Relaxed point defects in MgBeSi2P4 (I-4)

Each is one defect in a periodic cell, named by the atoms that it adds and removes. Nearby atoms may have rearranged, and its site needn't be the most stable one. Unless it was free, the lattice is the bulk crystal's, which may come from another functional.

One P vacancy (Be6Mg6P23Si12, charge +3), relaxed in r2SCAN:
47
Lattice="2.6838 -8.0515 -5.2093 2.6838 8.0515 -5.2093 8.0515 -2.6838 5.2093" pbc="T T T"
Be 5.417 -2.724 -7.772
P 4.307 -1.092 -6.655
P 6.611 -4.101 -6.556
P 9.58 -1.351 -6.607
P 4.047 4.111 -6.636
Mg 2.764 -2.626 -5.283
Si 5.351 5.316 -5.264
Si 5.339 -5.389 -5.239
Mg 8.029 -2.66 -5.166
Si 5.073 -0.189 -4.843
P 9.426 1.166 -3.87
P 6.592 4.062 -3.872
P 4.131 -4.127 -3.813
P 9.512 -4.083 -3.794
P 12.027 -1.226 -3.841
P 4.131 6.569 -3.836
P 6.602 -6.524 -3.726
P 6.625 -1.221 -3.721
P 4.018 1.311 -3.725
Si 5.769 -8.35 -2.933
Be 2.407 -4.986 -2.934
Be 8.142 -5.332 -2.582
Si 10.722 -2.605 -2.585
Be 2.616 -0.062 -2.572
Si 5.361 -2.707 -2.541
Be 8.042 0.029 -2.549
Si 5.38 2.69 -2.532
P 9.327 -6.776 -1.413
P 6.83 -3.976 -1.401
P 3.897 -1.436 -1.384
P 9.245 -1.416 -1.388
P 1.446 1.407 -1.414
P 9.279 3.943 -1.422
P 6.823 1.439 -1.342
Si 8.092 -8.044 -0.041
Mg 5.376 -5.385 -0.032
Si 8.05 -2.695 0.01
Mg 5.378 -0.017 0.015
Mg 10.667 0.018 -0.003
Si 8.071 2.717 0.025
P 9.316 -3.949 1.362
P 6.795 -1.471 1.396
P 9.323 1.491 1.429
Si 7.989 -5.365 2.541
Be 5.403 -2.78 2.53
Si 8.063 -0.004 2.586
Mg 8.064 -2.702 5.18

One P vacancy (Be6Mg6P23Si12, charge -3), loosely relaxed in r2SCAN:
47
Lattice="2.6838 -8.0515 -5.2093 2.6838 8.0515 -5.2093 8.0515 -2.6838 5.2093" pbc="T T T"
Mg 5.383 -0.031 -10.344
Be 5.401 -2.582 -7.769
Be 5.272 2.826 -7.766
P 9.623 -1.296 -6.69
P 6.602 -4.045 -6.558
P 4.276 -1.05 -6.56
P 4.049 4.124 -6.644
Mg 7.472 2.138 -5.726
Si 5.41 -5.363 -5.171
Mg 2.85 -2.622 -5.229
Mg 8.056 -2.534 -5.193
Si 5.527 0.378 -5.21
Si 5.331 5.334 -5.198
P 6.636 3.977 -3.953
P 6.75 -6.604 -3.882
P 9.369 1.215 -3.941
P 4.121 -4.18 -3.764
P 9.483 -4.068 -3.809
P 6.53 -1.199 -3.788
P 12.057 -1.176 -3.754
P 4.03 1.233 -3.717
P 4.196 6.643 -3.736
Si 10.656 2.669 -2.666
Be 8.069 -5.362 -2.593
Si 5.424 -2.76 -2.552
Si 10.794 -2.638 -2.587
Be 2.671 -0.033 -2.555
Be 8.037 -0.036 -2.649
Si 5.334 2.703 -2.593
Si 5.456 -7.931 -2.444
P 9.352 -6.759 -1.381
P 3.906 -1.502 -1.386
P 9.24 -1.456 -1.405
P 1.453 1.415 -1.353
P 6.836 1.431 -1.415
P 9.262 3.97 -1.401
P 6.717 -4.155 -1.279
Mg 5.4 -0.048 -0.061
Si 8.085 -8.062 -0.023
Si 8.036 -2.792 -0.027
Mg 10.724 -0.029 0.01
Si 8.029 2.717 -0.001
P 9.32 -3.962 1.383
P 6.823 -1.495 1.366
P 9.325 1.499 1.408
Be 5.371 -2.754 2.53
Si 8.078 -0.01 2.606

One P vacancy (Be6Mg6P23Si12, charge +1), loosely relaxed in r2SCAN:
47
Lattice="2.6838 -8.0515 -5.2093 2.6838 8.0515 -5.2093 8.0515 -2.6838 5.2093" pbc="T T T"
Be 5.388 -2.671 -7.773
P 6.623 -4.089 -6.572
P 9.571 -1.334 -6.591
P 4.283 -1.129 -6.598
P 4.037 4.129 -6.588
Mg 7.735 2.291 -5.478
Mg 2.763 -2.602 -5.258
Si 5.364 -5.379 -5.228
Si 5.548 0.136 -5.196
Mg 8.068 -2.683 -5.14
P 9.408 1.22 -3.876
P 6.65 4.033 -3.922
P 6.636 -6.559 -3.771
P 4.12 -4.134 -3.802
P 9.519 -4.117 -3.757
P 6.652 -1.213 -3.774
P 12.016 -1.217 -3.807
P 4.14 1.233 -3.804
P 4.145 6.601 -3.77
Be 2.417 -5.004 -2.871
Si 10.655 2.703 -2.652
Si 5.552 -8.164 -2.65
Be 8.073 -5.336 -2.561
Si 5.375 -2.672 -2.584
Be 2.681 -0.016 -2.628
Be 8.062 -0.006 -2.577
Si 5.367 2.688 -2.595
Si 10.764 -2.655 -2.55
P 9.31 -6.771 -1.383
P 9.246 -1.46 -1.37
P 3.894 -1.421 -1.406
P 1.46 1.417 -1.418
P 6.821 1.436 -1.371
P 9.267 3.964 -1.381
P 6.705 -4.033 -1.349
Si 8.073 -8.038 -0.002
Si 2.693 -2.702 -0.02
Si 8.002 -2.737 0.005
Mg 0.034 -0.006 0.009
Mg 5.368 -0.017 0.003
Mg 10.698 -0.045 0.045
Si 8.055 2.691 0.03
P 9.297 -3.936 1.381
P 6.785 -1.465 1.402
P 9.327 1.471 1.427
Be 5.39 -2.769 2.529
Si 8.054 0.003 2.605

One P vacancy (Be6Mg6P23Si12, charge -1), loosely relaxed in r2SCAN:
47
Lattice="2.6838 -8.0515 -5.2093 2.6838 8.0515 -5.2093 8.0515 -2.6838 5.2093" pbc="T T T"
Be 5.427 -2.586 -7.775
P 9.594 -1.316 -6.689
P 6.622 -4.043 -6.561
P 4.047 4.106 -6.581
P 4.302 -1.078 -6.546
Mg 7.601 2.074 -5.603
Mg 2.795 -2.604 -5.269
Si 5.422 -5.378 -5.208
Mg 8.085 -2.583 -5.177
Si 5.365 5.34 -5.176
Mg 2.73 8.007 -5.167
Si 5.519 0.294 -5.091
Mg 2.648 2.629 -5.136
P 6.653 3.958 -3.955
P 6.756 -6.587 -3.905
P 9.393 1.184 -3.923
P 4.132 -4.153 -3.802
P 9.518 -4.072 -3.785
P 6.597 -1.213 -3.761
P 12.022 -1.214 -3.814
P 4.03 1.209 -3.672
P 4.212 6.649 -3.746
Be 2.43 -5.014 -2.867
Si 10.647 2.649 -2.672
Be 8.057 -5.329 -2.622
Si 5.379 -2.699 -2.567
Be 8.059 -0.037 -2.6
Si 5.337 2.696 -2.579
Si 5.466 -7.902 -2.502
Si 10.795 -2.655 -2.542
Be 2.629 -0.023 -2.547
P 9.316 -6.758 -1.4
P 3.883 -1.468 -1.388
P 9.254 -1.477 -1.365
P 1.434 1.44 -1.366
P 6.851 1.434 -1.401
P 9.288 3.948 -1.403
P 6.689 -4.089 -1.332
Si 8.069 -8.076 -0.052
Mg 5.408 -0.044 -0.064
Si 8.006 -2.784 -0.005
Si 8.05 2.702 0.016
P 9.305 -3.969 1.396
P 6.808 -1.485 1.378
P 9.333 1.504 1.433
Be 5.385 -2.773 2.529
Si 8.059 0.007 2.602

One P vacancy (Be6Mg6P23Si12, charge +2, atomic moments summing to 0.4 μB), loosely relaxed in r2SCAN:
47
Lattice="2.6838 -8.0515 -5.2093 2.6838 8.0515 -5.2093 8.0515 -2.6838 5.2093" pbc="T T T"
Be 5.397 -2.684 -7.766
P 6.614 -4.079 -6.557
P 9.581 -1.341 -6.601
P 4.294 -1.113 -6.619
P 4.027 4.113 -6.612
Mg 7.834 2.437 -5.373
Mg 2.77 -2.603 -5.26
Si 5.348 -5.376 -5.239
Mg 8.057 -2.67 -5.144
Si 5.382 0.047 -5.049
P 9.405 1.19 -3.87
P 6.616 4.046 -3.892
P 6.642 -6.532 -3.769
P 4.126 -4.132 -3.805
P 9.523 -4.094 -3.762
P 12.015 -1.222 -3.822
P 4.143 6.575 -3.82
P 6.651 -1.222 -3.742
P 4.081 1.259 -3.74
Si 5.715 -8.292 -2.862
Be 2.405 -4.994 -2.903
Si 10.653 2.694 -2.661
Be 8.11 -5.325 -2.561
Si 5.369 -2.686 -2.567
Si 10.749 -2.627 -2.55
Be 2.637 -0.035 -2.597
Be 8.053 -0.003 -2.558
Si 5.361 2.697 -2.557
P 9.321 -6.766 -1.389
P 6.745 -4.021 -1.363
P 3.887 -1.431 -1.408
P 9.244 -1.442 -1.361
P 1.446 1.42 -1.417
P 6.824 1.446 -1.361
P 9.271 3.955 -1.396
Si 2.683 -2.73 -0.051
Si 8.082 -8.034 -0.018
Si 8.016 -2.727 0.01
Mg 0.022 -0.007 -0.008
Mg 5.384 -0.032 -0.018
Mg 10.686 -0.026 0.044
Si 8.057 2.705 0.034
P 9.3 -3.942 1.379
P 6.786 -1.467 1.4
P 9.325 1.486 1.43
Be 5.402 -2.783 2.524
Si 8.052 0.007 2.594

One P vacancy (Be6Mg6P23Si12, charge -2, atomic moments summing to 0.3 μB), loosely relaxed in r2SCAN:
47
Lattice="2.6838 -8.0515 -5.2093 2.6838 8.0515 -5.2093 8.0515 -2.6838 5.2093" pbc="T T T"
Mg 5.392 -0.032 -10.359
Be 5.419 -2.583 -7.774
P 9.608 -1.306 -6.687
P 6.618 -4.045 -6.564
P 4.29 -1.068 -6.553
P 4.043 4.119 -6.618
Mg 7.5 2.105 -5.696
Mg 2.813 -2.612 -5.251
Si 5.416 -5.362 -5.19
Mg 8.081 -2.569 -5.184
Mg 2.665 2.644 -5.166
Si 5.339 5.335 -5.188
Si 5.528 0.304 -5.122
P 6.644 3.968 -3.962
P 6.752 -6.595 -3.899
P 9.373 1.216 -3.944
P 4.121 -4.155 -3.802
P 9.505 -4.077 -3.791
P 6.582 -1.218 -3.763
P 12.047 -1.187 -3.776
P 4.029 1.213 -3.69
P 4.205 6.652 -3.746
Be 2.55 -5.147 -2.668
Si 10.648 2.658 -2.666
Be 8.059 -5.344 -2.609
Si 5.39 -2.731 -2.574
Si 10.803 -2.647 -2.572
Be 8.059 -0.031 -2.622
Si 5.336 2.7 -2.594
Si 5.464 -7.916 -2.478
Be 2.643 -0.026 -2.549
P 9.326 -6.763 -1.384
P 3.894 -1.486 -1.388
P 9.256 -1.47 -1.384
P 1.442 1.435 -1.357
P 6.844 1.436 -1.411
P 9.272 3.963 -1.403
P 6.697 -4.106 -1.316
Mg 5.404 -0.045 -0.065
Si 8.074 -8.074 -0.024
Si 8.017 -2.781 -0.015
Si 8.045 2.706 0.008
P 9.306 -3.964 1.39
P 6.814 -1.485 1.375
P 9.331 1.499 1.423
Be 5.377 -2.76 2.53
Si 8.064 0.004 2.608

One Mg vacancy (Be6Mg5P24Si12, charge -2), loosely relaxed in r2SCAN:
47
Lattice="2.6838 -8.0515 -5.2093 2.6838 8.0515 -5.2093 8.0515 -2.6838 5.2093" pbc="T T T"
Be 5.4 -2.635 -7.883
Si 8.014 -0.046 -7.87
Be 5.336 2.623 -7.871
P 6.579 -4.116 -6.632
P 4.125 -1.264 -6.619
P 9.496 -1.265 -6.623
P 6.6 1.25 -6.608
P 4.15 4.101 -6.625
Si 5.325 -5.411 -5.258
Mg 8.049 -2.7 -5.228
Si 5.353 -0.005 -5.216
Si 10.766 -0.047 -5.187
Mg 2.686 2.699 -5.215
Mg 8.053 2.665 -5.194
Si 5.337 5.396 -5.185
P 12.091 -1.36 -3.958
P 4.015 6.711 -3.957
P 6.61 -6.6 -3.828
P 4.105 -4.154 -3.831
P 9.483 -4.14 -3.823
P 6.624 -1.238 -3.817
P 4.097 1.229 -3.805
P 9.505 1.225 -3.804
P 6.63 4.145 -3.804
Si 10.778 -2.65 -2.67
Be 8.057 -5.384 -2.619
Si 5.358 -2.699 -2.611
Be 2.628 0.027 -2.553
Be 8.065 0.006 -2.611
Si 5.373 2.687 -2.609
Si 10.707 2.722 -2.544
Be 8.101 5.339 -2.55
P 9.277 -6.816 -1.406
P 6.821 -3.952 -1.399
P 3.918 -1.429 -1.396
P 9.297 -1.427 -1.413
P 6.844 1.445 -1.403
P 1.326 1.318 -1.277
P 9.411 4.045 -1.264
Mg 10.722 -5.378 -0.009
Si 8.063 -2.68 -0.002
Mg 5.38 0.013 -0.006
Si 8.106 2.725 -0.021
P 9.311 -3.922 1.395
P 6.796 -1.452 1.385
P 9.311 1.449 1.403
Si 8.09 -0.043 2.644

One Mg vacancy (Be6Mg5P24Si12, charge -1, atomic moments summing to 0.5 μB), relaxed in r2SCAN:
47
Lattice="2.6838 -8.0515 -5.2093 2.6838 8.0515 -5.2093 8.0515 -2.6838 5.2093" pbc="T T T"
Be 5.318 -2.667 -7.855
P 4.135 4.081 -6.658
P 6.58 -4.095 -6.626
P 4.116 -1.255 -6.616
P 9.499 -1.261 -6.616
P 6.593 1.266 -6.618
Si 5.318 -5.404 -5.267
Mg 8.058 -2.698 -5.214
Si 5.359 -0.001 -5.219
Si 10.773 -0.047 -5.178
Mg 8.044 2.688 -5.19
P 12.1 -1.369 -3.942
P 4.071 6.6 -3.873
P 6.623 -6.585 -3.841
P 4.108 -4.151 -3.837
P 9.492 -4.144 -3.819
P 6.629 -1.231 -3.823
P 4.102 1.234 -3.813
P 9.489 1.223 -3.814
P 6.61 4.197 -3.786
Be 2.662 -5.423 -2.681
Si 10.769 -2.643 -2.663
Si 5.36 -8.041 -2.641
Be 8.066 -5.382 -2.615
Si 5.366 -2.696 -2.624
Be 2.632 0.027 -2.579
Be 8.06 0.007 -2.61
Si 5.361 2.698 -2.612
Si 10.695 2.714 -2.56
P 9.276 -6.825 -1.401
P 6.817 -3.955 -1.407
P 3.925 -1.412 -1.42
P 9.282 -1.429 -1.412
P 6.835 1.454 -1.408
P 1.351 1.287 -1.269
P 9.445 4.047 -1.241
Si 2.667 -2.678 -0.07
Mg 10.714 -5.377 -0.007
Si 8.051 -2.683 -0.004
Mg 5.389 0.009 -0.005
Mg 10.729 0.007 -0.01
Si 8.106 2.727 -0.025
P 9.297 -3.921 1.397
P 6.799 -1.453 1.4
P 9.286 1.425 1.404
Be 5.438 -2.682 2.668
Si 8.088 -0.064 2.671

One Be vacancy (Be5Mg6P24Si12, charge -2), loosely relaxed in r2SCAN:
47
Lattice="2.6838 -8.0515 -5.2093 2.6838 8.0515 -5.2093 8.0515 -2.6838 5.2093" pbc="T T T"
Mg 5.33 0.07 -10.344
Be 5.363 -2.685 -7.827
Si 8.035 -0.016 -7.779
P 6.566 1.213 -6.673
P 4.134 4.167 -6.687
P 6.627 -4.117 -6.638
P 4.107 -1.308 -6.588
P 9.505 -1.279 -6.618
Mg 7.989 2.647 -5.293
Mg 2.744 2.713 -5.293
Si 5.404 -5.325 -5.179
Mg 8.06 -2.697 -5.204
Si 10.718 -0.057 -5.164
Si 5.416 -0.026 -5.246
Mg 2.707 -2.739 -5.11
P 4.132 1.23 -3.858
P 6.626 4.158 -3.87
P 6.641 -6.624 -3.8
P 4.174 -4.157 -3.762
P 9.44 -4.19 -3.793
P 6.663 -1.217 -3.803
P 9.456 1.278 -3.836
P 4.102 6.607 -3.821
P 11.939 -1.221 -3.728
Si 5.389 2.694 -2.653
Be 8.045 -5.412 -2.57
Si 5.402 -2.691 -2.641
Si 10.721 -2.71 -2.625
Be 2.711 0.018 -2.609
Be 8.08 0.023 -2.621
Si 10.717 2.725 -2.568
Be 8.031 5.375 -2.616
P 6.831 -3.945 -1.384
P 3.942 -1.418 -1.408
P 9.281 -1.43 -1.401
P 1.478 1.431 -1.369
P 6.829 1.433 -1.416
P 9.254 4.002 -1.379
P 9.286 -6.819 -1.345
Si 2.629 -2.663 -0.048
Si 8.059 -2.676 0.005
Mg 5.379 0.005 -0.004
Si 8.046 2.694 0.001
P 9.31 -3.889 1.409
P 6.8 -1.446 1.403
P 9.319 1.427 1.371
Si 8.065 -0.002 2.634

One Be vacancy (Be5Mg6P24Si12, charge -1, atomic moments summing to 0.5 μB), loosely relaxed in r2SCAN:
47
Lattice="2.6838 -8.0515 -5.2093 2.6838 8.0515 -5.2093 8.0515 -2.6838 5.2093" pbc="T T T"
Be 5.367 -2.683 -7.832
Si 8.069 -0.028 -7.816
P 4.122 4.166 -6.675
P 6.621 -4.109 -6.64
P 4.102 -1.319 -6.591
P 9.505 -1.284 -6.609
P 6.636 1.196 -6.614
Mg 2.734 2.703 -5.284
Si 5.406 -5.337 -5.2
Mg 8.057 -2.705 -5.207
Si 5.379 -0.037 -5.238
Si 10.731 -0.044 -5.179
Mg 2.701 -2.751 -5.103
Mg 13.378 -2.604 -5.149
P 4.12 1.229 -3.852
P 6.603 4.169 -3.856
P 6.652 -6.616 -3.81
P 9.439 -4.196 -3.804
P 6.667 -1.217 -3.812
P 9.463 1.257 -3.822
P 4.09 6.62 -3.829
P 4.178 -4.187 -3.74
P 11.938 -1.224 -3.699
Be 8.052 -5.408 -2.575
Si 5.398 -2.682 -2.632
Si 10.698 -2.725 -2.62
Be 2.701 0.017 -2.61
Be 8.071 0.019 -2.616
Si 5.38 2.689 -2.646
P 9.298 -6.819 -1.356
P 6.841 -3.941 -1.392
P 3.932 -1.414 -1.416
P 9.278 -1.429 -1.401
P 1.471 1.433 -1.38
P 6.829 1.434 -1.422
P 9.244 4.009 -1.38
Mg 5.333 -5.347 -0.044
Si 2.629 -2.652 -0.049
Si 8.057 -2.668 0.005
Mg 5.386 0.001 -0.016
Si 8.05 2.686 -0.004
P 9.31 -3.891 1.402
P 6.792 -1.446 1.403
P 9.328 1.436 1.37
Si 8.031 -5.311 2.631
Be 5.343 -2.674 2.585
Si 8.07 -0.002 2.612

One Si vacancy (Be6Mg6P24Si11, charge -4), loosely relaxed in r2SCAN:
47
Lattice="2.6838 -8.0515 -5.2093 2.6838 8.0515 -5.2093 8.0515 -2.6838 5.2093" pbc="T T T"
Mg 5.366 0.006 -10.41
Be 5.408 -2.727 -7.757
Be 5.339 2.687 -7.722
P 6.554 -4.188 -6.681
P 4.159 -1.303 -6.66
P 9.505 -1.238 -6.596
P 6.58 1.25 -6.529
P 4.139 4.14 -6.522
Si 5.341 -5.251 -5.257
Mg 7.982 -2.798 -5.332
Mg 2.701 -2.665 -5.207
Si 5.27 -0.024 -5.144
Mg 2.77 2.576 -5.116
Mg 7.935 2.757 -5.045
P 6.594 -6.568 -3.856
P 9.492 -4.186 -3.892
P 4.037 -4.156 -3.755
P 6.648 -1.301 -3.841
P 11.984 -1.229 -3.792
P 9.483 1.228 -3.795
P 4.12 6.635 -3.805
P 4.18 1.199 -3.739
P 6.573 4.207 -3.688
Be 2.708 0.026 -2.706
Si 5.359 -8.011 -2.591
Be 8.037 -5.358 -2.641
Si 10.73 -2.754 -2.626
Si 5.34 -2.675 -2.601
Si 10.74 2.68 -2.563
Be 8.06 -0.04 -2.546
P 6.9 1.441 -1.532
P 9.295 -6.782 -1.413
P 6.776 -3.981 -1.379
P 9.314 -1.468 -1.403
P 3.896 -1.378 -1.433
P 1.425 1.426 -1.397
P 9.292 3.95 -1.388
Mg 5.418 0.132 -0.149
Si 8.069 2.537 -0.082
Si 8.052 -8.025 0.007
Si 8.025 -2.687 -0.012
Si 2.804 -2.656 0.078
P 9.277 -3.922 1.392
P 6.776 -1.391 1.35
P 9.374 1.451 1.4
Be 5.366 -2.653 2.527
Si 8.092 0.013 2.572

One Si vacancy (Be6Mg6P24Si11, charge -3, atomic moments summing to 0.5 μB), loosely relaxed in r2SCAN:
47
Lattice="2.6838 -8.0515 -5.2093 2.6838 8.0515 -5.2093 8.0515 -2.6838 5.2093" pbc="T T T"
Mg 5.373 -0.007 -10.406
Be 5.374 -2.7 -7.765
Be 5.341 2.685 -7.727
P 6.503 -4.178 -6.691
P 4.136 -1.288 -6.659
P 9.505 -1.236 -6.607
P 6.576 1.242 -6.537
P 4.134 4.12 -6.518
Mg 7.977 -2.797 -5.365
Si 5.31 -5.249 -5.247
Mg 2.695 -2.667 -5.207
Si 5.291 -0.044 -5.155
Mg 2.809 2.579 -5.065
Mg 7.971 2.745 -5.101
Si 5.468 5.353 -5.11
P 9.473 -4.161 -3.889
P 6.571 -6.548 -3.845
P 6.656 -1.312 -3.844
P 11.995 -1.225 -3.802
P 9.496 1.234 -3.815
P 4.122 6.617 -3.796
P 4.031 -4.144 -3.744
P 4.228 1.167 -3.689
P 6.641 4.181 -3.696
Be 2.702 0.013 -2.684
Si 5.354 -8.014 -2.593
Be 8.035 -5.354 -2.644
Si 5.347 -2.678 -2.595
Si 10.729 -2.724 -2.634
Be 8.087 -0.044 -2.604
Si 10.747 2.677 -2.566
P 6.888 1.377 -1.491
P 9.288 -6.773 -1.42
P 6.8 -3.965 -1.389
P 3.885 -1.412 -1.407
P 9.335 -1.437 -1.378
P 1.418 1.423 -1.4
P 9.293 3.964 -1.411
Mg 5.337 0.113 -0.105
Si 8.063 2.608 -0.081
Si 8.061 -8.033 -0.006
Si 8.035 -2.674 -0.011
P 6.785 -1.373 1.337
P 9.285 -3.917 1.395
P 9.355 1.45 1.375
Be 5.379 -2.63 2.526
Si 8.083 0.019 2.578

One interstitial P atom (Be6Mg6P25Si12, charge +1), loosely relaxed in r2SCAN:
49
Lattice="2.6838 -8.0515 -5.2093 2.6838 8.0515 -5.2093 8.0515 -2.6838 5.2093" pbc="T T T"
Be 5.399 -2.686 -7.84
Be 4.403 2.731 -7.804
P 6.706 -4.089 -6.696
P 9.553 -1.36 -6.659
P 4.151 -1.274 -6.609
P 6.962 1.112 -6.512
P 3.95 4.254 -6.513
Si 5.568 -5.391 -5.307
Mg 8.094 -2.708 -5.198
Si 5.383 0.01 -5.232
Si 10.616 -0.01 -5.241
Mg 2.748 -7.868 -5.104
Mg 2.718 -2.712 -5.124
P 4.447 -4.052 -3.875
P 11.626 -1.408 -3.855
P 4.17 1.262 -3.852
P 6.677 4.178 -3.858
P 4.118 6.597 -3.864
P 6.72 -6.653 -3.823
P 9.38 -4.257 -3.779
P 6.722 -1.162 -3.844
P 9.479 1.28 -3.78
P 3.593 -5.895 -3.086
Si 5.515 -8.196 -2.693
Si 5.458 2.705 -2.664
Be 8.076 -5.476 -2.556
Be 2.746 0.023 -2.631
Be 8.092 0.056 -2.598
Si 10.559 -2.819 -2.537
Si 5.546 -2.589 -2.548
P 6.921 -3.924 -1.387
P 3.973 -1.408 -1.429
P 9.264 -1.416 -1.362
P 1.538 1.445 -1.429
P 6.878 1.462 -1.42
P 9.315 -6.839 -1.304
P 9.288 4.069 -1.323
Mg 5.48 -5.262 0.041
Si 2.731 -2.655 -0.03
Mg 5.468 -0.003 -0.03
Si 8.065 2.72 0.014
Si 8.091 -2.665 0.055
Mg 10.68 -0.005 0.074
P 9.343 -3.9 1.434
P 6.824 -1.449 1.426
P 9.299 1.486 1.429
Si 7.977 -5.247 2.646
Be 5.432 -2.689 2.602
Si 8.083 0.005 2.629

One interstitial P atom (Be6Mg6P25Si12, charge +3), loosely relaxed in r2SCAN:
49
Lattice="2.6838 -8.0515 -5.2093 2.6838 8.0515 -5.2093 8.0515 -2.6838 5.2093" pbc="T T T"
Mg 5.395 0.008 -10.38
Be 5.415 -2.627 -7.776
Be 5.377 2.657 -7.826
Si 8.048 -0.067 -7.749
P 4.171 4.123 -6.652
P 6.648 -4.077 -6.609
P 4.139 -1.251 -6.569
P 9.477 -1.306 -6.553
P 6.612 1.256 -6.618
Si 5.461 -5.402 -5.302
Si 10.712 -0.05 -5.174
Si 5.376 0.026 -5.198
Mg 2.751 2.719 -5.214
Mg 8.028 2.678 -5.203
Si 5.37 5.359 -5.202
Mg 8.035 -2.687 -5.124
P 4.095 -4.266 -3.927
P 9.521 -4.085 -3.761
P 6.582 -1.227 -3.765
P 12.019 -1.224 -3.799
P 4.145 1.26 -3.805
P 9.492 1.264 -3.837
P 6.659 4.158 -3.815
P 4.135 6.6 -3.811
P 6.653 -6.545 -3.683
Si 5.239 -2.755 -2.721
Be 2.726 -0.004 -2.675
Si 10.781 -2.646 -2.572
Be 8.14 0.043 -2.634
Si 5.387 2.728 -2.616
Si 10.734 2.696 -2.588
Be 8.047 -5.127 -2.541
Be 8.004 5.366 -2.548
P 9.193 -6.915 -1.548
P 3.865 -1.458 -1.455
P 6.728 -3.868 -1.389
P 9.305 -1.366 -1.386
P 1.549 1.333 -1.398
P 6.91 1.53 -1.376
P 9.315 3.985 -1.389
Mg 6.132 -0.751 -1.029
Mg 10.664 -5.369 -0.062
Si 8.064 -2.65 -0.057
Si 8.128 2.751 0.067
P 6.071 0.869 1.282
P 9.251 -3.87 1.377
P 9.422 1.503 1.418
P 6.807 -1.367 1.494
Si 8.28 0.015 2.656

One interstitial P atom (Be6Mg6P25Si12, charge -1), loosely relaxed in r2SCAN:
49
Lattice="2.6838 -8.0515 -5.2093 2.6838 8.0515 -5.2093 8.0515 -2.6838 5.2093" pbc="T T T"
Mg 5.38 -0.006 -10.363
Be 5.382 -2.628 -7.781
P 9.793 -1.474 -6.755
P 6.589 -4.035 -6.567
P 4.105 -1.205 -6.619
P 4.07 4.081 -6.604
P 6.009 1.735 -6.288
P 7.628 0.315 -6.221
Mg 7.981 -2.381 -5.316
Si 5.355 -5.342 -5.22
Mg 8.037 2.653 -5.201
Si 5.361 5.279 -5.2
Si 5.13 0.117 -5.093
P 6.749 -6.585 -3.985
P 9.402 -4.013 -3.904
P 11.964 -1.211 -3.866
P 4.165 6.556 -3.855
P 4.093 -4.155 -3.799
P 6.484 -1.165 -3.765
P 9.482 1.214 -3.826
P 6.645 4.118 -3.767
P 3.915 1.254 -3.609
Si 5.758 -8.29 -2.876
Be 2.506 -5.278 -2.707
Be 8.044 -5.319 -2.686
Si 5.312 -2.677 -2.568
Si 10.708 -2.646 -2.645
Be 8.031 0.017 -2.625
Si 10.739 2.645 -2.594
Si 5.332 2.716 -2.56
Be 2.563 -0.007 -2.481
P 9.248 -6.739 -1.446
P 6.788 -3.967 -1.415
P 3.846 -1.471 -1.36
P 9.263 -1.414 -1.416
P 1.364 1.474 -1.352
P 6.855 1.467 -1.43
P 9.357 3.922 -1.387
Si 8.026 -8.06 -0.089
Mg 5.44 -0.045 -0.139
Mg 10.743 -5.37 -0.019
Si 8.073 -2.716 -0.035
Mg 10.675 0.002 0.046
Si 8.021 2.75 -0.005
P 6.825 -1.468 1.335
P 9.314 -3.934 1.408
P 9.277 1.523 1.409
Be 5.566 -2.828 2.528
Si 8.018 0.035 2.588

One interstitial P atom (Be6Mg6P25Si12, charge -3), loosely relaxed in r2SCAN:
49
Lattice="2.6838 -8.0515 -5.2093 2.6838 8.0515 -5.2093 8.0515 -2.6838 5.2093" pbc="T T T"
Be 5.359 2.696 -7.76
Be 5.702 -2.385 -7.54
P 9.555 -1.25 -6.59
P 6.661 1.343 -6.566
P 4.039 4.069 -6.561
P 6.678 -4.067 -6.466
P 4.19 -1.161 -6.541
Si 5.42 -5.385 -5.176
Mg 2.721 -2.596 -5.153
Si 5.344 0.132 -5.181
Si 5.298 5.412 -5.22
Mg 8.167 -2.681 -5.104
P 6.74 -6.643 -3.868
P 6.571 -1.22 -3.867
P 9.468 1.228 -3.863
P 3.933 1.299 -3.903
P 4.089 -4.179 -3.836
P 9.605 -4.234 -3.846
P 12.022 -1.229 -3.802
P 6.455 4.139 -3.807
P 4.164 6.758 -3.791
Be 8.133 -5.406 -2.713
Si 5.345 -2.713 -2.665
Be 2.608 0.023 -2.698
Si 5.2 2.683 -2.66
Si 5.457 -7.978 -2.585
Si 10.741 -2.715 -2.628
Be 7.965 0.018 -2.648
Si 10.709 2.671 -2.612
Be 7.965 5.134 -2.55
P 6.824 -4.057 -1.605
P 6.704 1.511 -1.597
P 3.788 -1.453 -1.536
P 9.205 -1.475 -1.451
P 1.47 1.471 -1.404
P 9.341 -6.692 -1.347
P 9.235 3.805 -1.343
Mg 5.336 -0.081 -0.2
Si 7.908 -2.826 -0.094
Si 8.122 -8.02 -0.007
Mg 5.403 -5.194 0.078
Mg 10.39 0.087 0.062
Si 8.164 2.376 0.139
P 7.641 0.147 0.707
P 6.353 -1.964 1.113
P 9.239 -3.898 1.373
P 9.833 1.87 1.693
Si 8.429 0.443 2.693
Mg 8.004 -2.686 5.138
